Relaxed structures: C2/m Y2Si2O7(010) on Pnma GeS(100)

2 cells of Y2Si2O7(010) on 4 of GeS(100), with [101] along [010]; the film is strained by +4.9% and −4.6% in the plane and +0.5% along its normal. The learned potential PET-MAD placed the film on the substrate, for up to three pairs of terminations. DFT then relaxed up to 6 Å on each side of the interface, with the rest of the substrate held and the rest of the film rigid, and the same atoms of each slab alone.

The interface (40 Ge, 70 O, 40 S, 20 Si and 20 Y atoms), relaxed in r2SCAN+rVV10:
190
Lattice="-7.2042 0 0 -3.6021 -8.8186 0 0 0 60.48" pbc="T T F"
Ge -8.105 -6.173 6.529
Ge -4.503 -6.173 6.529
Ge -4.503 -1.763 6.529
Ge -0.901 -1.763 6.529
S -6.301 -4.572 6.84
S -2.699 -4.572 6.84
S -6.301 -0.163 6.84
S -2.699 -0.163 6.84
S -8.101 -6.763 8.871
S -4.499 -6.763 8.871
S -8.101 -2.353 8.871
S -4.499 -2.353 8.871
Ge -9.902 -8.361 9.172
Ge -6.3 -8.361 9.172
Ge -6.3 -3.952 9.172
Ge -2.698 -3.952 9.172
Ge -8.105 -4.988 11.894
Ge -4.503 -4.988 11.894
Ge -4.503 -0.579 11.894
Ge -0.9 -0.579 11.894
S -6.304 -6.584 12.189
S -2.702 -6.584 12.189
S -6.304 -2.174 12.189
S -2.702 -2.174 12.189
S -8.105 -8.788 14.259
S -4.503 -8.788 14.259
S -8.105 -4.379 14.259
S -4.503 -4.379 14.259
Ge -9.906 -7.193 14.554
Ge -6.304 -7.193 14.554
Ge -6.304 -2.784 14.554
Ge -2.702 -2.784 14.554
Ge -8.105 -6.035 17.153
Ge -4.503 -6.035 17.153
Ge -4.503 -1.626 17.153
Ge -0.9 -1.626 17.153
S -6.304 -4.44 17.449
S -2.702 -4.44 17.449
S -6.304 -0.03 17.449
S -2.702 -0.03 17.449
S -8.105 -6.644 19.518
S -4.503 -6.644 19.518
S -8.105 -2.235 19.518
S -4.503 -2.235 19.518
Ge -9.906 -8.239 19.814
Ge -6.304 -8.239 19.814
Ge -6.304 -3.83 19.814
Ge -2.702 -3.83 19.814
Ge -8.105 -4.988 22.413
Ge -4.503 -4.988 22.413
Ge -4.503 -0.579 22.413
Ge -0.9 -0.579 22.413
S -6.304 -6.584 22.708
S -2.702 -6.584 22.708
S -6.304 -2.174 22.708
S -2.702 -2.174 22.708
S -8.105 -8.788 24.778
S -4.503 -8.788 24.778
S -8.105 -4.379 24.778
S -4.503 -4.379 24.778
Ge -9.906 -7.193 25.073
Ge -6.304 -7.193 25.073
Ge -6.304 -2.784 25.073
Ge -2.702 -2.784 25.073
Ge -0.889 -1.487 27.605
Ge -4.594 -1.581 27.709
Ge -8.222 -6.207 27.906
Ge -4.601 -6.189 27.943
S -6.405 -4.507 27.913
S -2.78 -4.597 27.958
S -6.361 -8.791 28.08
S -6.339 -0.056 28.082
S -1.009 -2.356 29.997
Ge -6.337 -3.823 30.122
S -4.524 -2.346 30.07
S -4.659 -6.573 30.342
Ge -2.815 -4.084 30.306
Ge -6.274 -8.245 30.373
S -8.157 -6.751 30.404
Ge -9.638 -8.516 31.782
Y -6.654 -5.459 32.529
Y -1.565 -1.518 32.602
O -2.438 -3.467 32.936
O -8.308 -8.242 33.037
O -3.855 -8.07 32.979
O -5.791 -3.561 33.024
O -5.718 -6.571 34.136
O -8.033 -5.116 34.187
Si -2.308 -4.421 34.24
O -2.676 -0.639 34.222
Si -4.194 -7.12 34.275
O -7.506 -2.039 34.283
O -3.3 -5.744 34.355
Si -6.052 -2.768 34.392
Si -4.21 -0.147 34.399
O -5.038 -1.516 34.764
O -4.066 -8.039 35.619
O -2.503 -3.521 35.602
O -7.913 -7.94 35.657
O -5.96 -3.76 35.69
Y -6.904 -5.862 35.98
Y -1.511 -1.376 36.021
Y -9.611 -8.018 37.106
Y -4.205 -3.61 37.074
O -8.538 -5.881 37.488
O -5.272 -5.767 37.485
O -3.143 -1.473 37.495
O -7.085 -1.333 37.498
O -8.458 -8.758 38.825
O -6.008 -8.023 38.829
O -3.558 -7.285 38.824
Si -5.045 -6.67 38.825
Si -8.773 -4.966 38.826
O -3.055 -4.349 38.825
O -7.809 -3.614 38.829
O -5.359 -2.876 38.824
Si -6.846 -2.26 38.825
Si -3.37 -0.557 38.826
O -8.572 -5.883 40.159
O -5.245 -5.752 40.158
O -3.169 -1.474 40.159
O -7.047 -1.342 40.158
Y -9.611 -8.022 40.546
Y -4.208 -3.612 40.546
Y -6.909 -5.818 41.61
Y -1.506 -1.409 41.61
O -4.068 -8.087 42
O -7.95 -7.958 42
O -5.869 -3.678 42
O -2.547 -3.549 42
Si -4.271 -7.171 43.333
O -5.757 -6.553 43.332
O -3.306 -5.819 43.336
O -8.06 -5.08 43.331
Si -2.344 -4.465 43.332
Si -6.072 -2.761 43.333
O -7.558 -2.144 43.332
O -5.107 -1.409 43.336
O -2.657 -0.671 43.331
Si -4.145 -0.056 43.332
O -4.069 -8.088 44.666
O -7.947 -7.956 44.664
O -5.87 -3.679 44.666
O -2.544 -3.547 44.664
Y -6.909 -5.817 45.053
Y -1.506 -1.408 45.053
Y -9.61 -8.023 46.117
Y -4.207 -3.614 46.117
O -8.57 -5.882 46.507
O -5.249 -5.753 46.506
O -3.167 -1.473 46.507
O -7.05 -1.344 46.506
O -8.458 -8.758 47.838
O -6.008 -8.023 47.843
O -3.558 -7.285 47.838
Si -5.045 -6.67 47.839
Si -8.773 -4.966 47.84
O -3.055 -4.349 47.838
O -7.809 -3.614 47.843
O -5.359 -2.876 47.838
Si -6.846 -2.26 47.839
Si -3.37 -0.557 47.84
O -8.553 -5.891 49.167
O -5.266 -5.743 49.165
O -3.15 -1.482 49.167
O -7.067 -1.334 49.165
Y -9.611 -8.021 49.601
Y -4.208 -3.612 49.601
Y -6.909 -5.818 50.632
Y -1.505 -1.409 50.632
O -3.995 -8.084 51.147
O -8.025 -7.963 51.146
O -5.796 -3.675 51.147
O -2.622 -3.554 51.146
O -5.726 -6.508 52.345
O -8.095 -5.13 52.345
O -7.527 -2.099 52.345
O -2.692 -0.72 52.345
Si -4.238 -7.196 52.516
Si -2.38 -4.443 52.514
Si -6.039 -2.786 52.516
Si -4.181 -0.034 52.514
O -3.307 -5.822 52.569
O -5.108 -1.412 52.569
O -4.277 -8.13 53.836
O -7.745 -7.92 53.837
O -6.077 -3.721 53.836
O -2.342 -3.51 53.837
Y -6.911 -5.817 53.922
Y -1.508 -1.408 53.922

The strained slab of C2/m Y2Si2O7(010) alone (70 O, 20 Si and 20 Y atoms), relaxed in r2SCAN+rVV10:
110
Lattice="-7.2042 0 0 -3.6021 -8.8186 0 0 0 34.56" pbc="T T F"
Y -6.728 -5.936 6.696
Y -1.771 -1.315 6.697
O -7.609 -8.063 6.754
O -4.489 -8.008 6.756
O -5.984 -3.82 6.821
O -2.515 -3.431 6.822
O -3.346 -5.835 8.041
O -5.152 -1.416 8.04
O -8.113 -5.164 8.095
Si -2.402 -4.466 8.056
Si -6.095 -2.785 8.056
O -7.588 -2.087 8.094
Si -4.216 -0.052 8.149
Si -4.281 -7.199 8.15
O -5.744 -6.5 8.443
O -2.754 -0.751 8.444
O -3.971 -8.164 9.428
O -8.128 -7.904 9.426
O -2.563 -3.657 9.504
O -5.933 -3.592 9.504
Y -7.02 -5.691 9.979
Y -1.476 -1.556 9.98
Y -9.65 -8.034 11.01
Y -4.247 -3.625 11.001
O -5.332 -5.75 11.437
O -3.162 -1.499 11.439
O -7.091 -1.341 11.45
O -8.607 -5.908 11.451
O -8.497 -8.769 12.767
O -6.047 -8.034 12.771
O -3.597 -7.296 12.766
Si -5.084 -6.681 12.767
Si -8.812 -4.977 12.768
O -3.094 -4.36 12.767
O -7.848 -3.625 12.771
O -5.398 -2.886 12.766
Si -6.885 -2.272 12.767
Si -3.409 -0.568 12.768
O -8.611 -5.894 14.101
O -5.285 -5.763 14.1
O -3.208 -1.485 14.101
O -7.086 -1.353 14.1
Y -9.65 -8.033 14.488
Y -4.247 -3.623 14.488
Y -6.948 -5.829 15.552
Y -1.545 -1.42 15.552
O -4.107 -8.098 15.941
O -7.989 -7.969 15.941
O -5.908 -3.688 15.941
O -2.586 -3.56 15.941
Si -4.31 -7.182 17.275
O -5.796 -6.564 17.273
O -3.345 -5.83 17.278
O -8.1 -5.091 17.273
Si -2.383 -4.476 17.274
Si -6.111 -2.772 17.275
O -7.597 -2.155 17.273
O -5.146 -1.421 17.278
O -2.696 -0.682 17.273
Si -4.184 -0.067 17.274
O -4.109 -8.099 18.608
O -7.986 -7.967 18.606
O -5.909 -3.69 18.608
O -2.583 -3.558 18.606
Y -6.948 -5.828 18.995
Y -1.545 -1.419 18.995
Y -9.649 -8.034 20.058
Y -4.246 -3.625 20.058
O -8.61 -5.893 20.448
O -5.288 -5.764 20.448
O -3.206 -1.484 20.448
O -7.089 -1.355 20.448
O -8.497 -8.769 21.78
O -6.047 -8.034 21.785
O -3.597 -7.296 21.78
Si -5.084 -6.681 21.781
Si -8.812 -4.977 21.782
O -3.094 -4.36 21.78
O -7.848 -3.625 21.785
O -5.398 -2.886 21.78
Si -6.885 -2.272 21.781
Si -3.409 -0.568 21.782
O -8.592 -5.902 23.109
O -5.305 -5.754 23.107
O -3.189 -1.493 23.109
O -7.106 -1.345 23.107
Y -9.65 -8.032 23.543
Y -4.247 -3.623 23.543
Y -6.948 -5.829 24.573
Y -1.544 -1.42 24.573
O -4.034 -8.095 25.089
O -8.064 -7.974 25.088
O -5.835 -3.686 25.089
O -2.661 -3.565 25.088
O -5.765 -6.519 26.287
O -8.134 -5.141 26.287
O -7.566 -2.11 26.287
O -2.731 -0.731 26.287
Si -4.277 -7.207 26.458
O -3.346 -5.833 26.511
Si -2.419 -4.454 26.456
Si -6.078 -2.797 26.458
O -5.147 -1.423 26.511
Si -4.22 -0.045 26.456
O -4.316 -8.141 27.778
O -7.784 -7.931 27.778
O -6.117 -3.732 27.778
O -2.381 -3.521 27.778
Y -6.95 -5.828 27.864
Y -1.547 -1.419 27.864
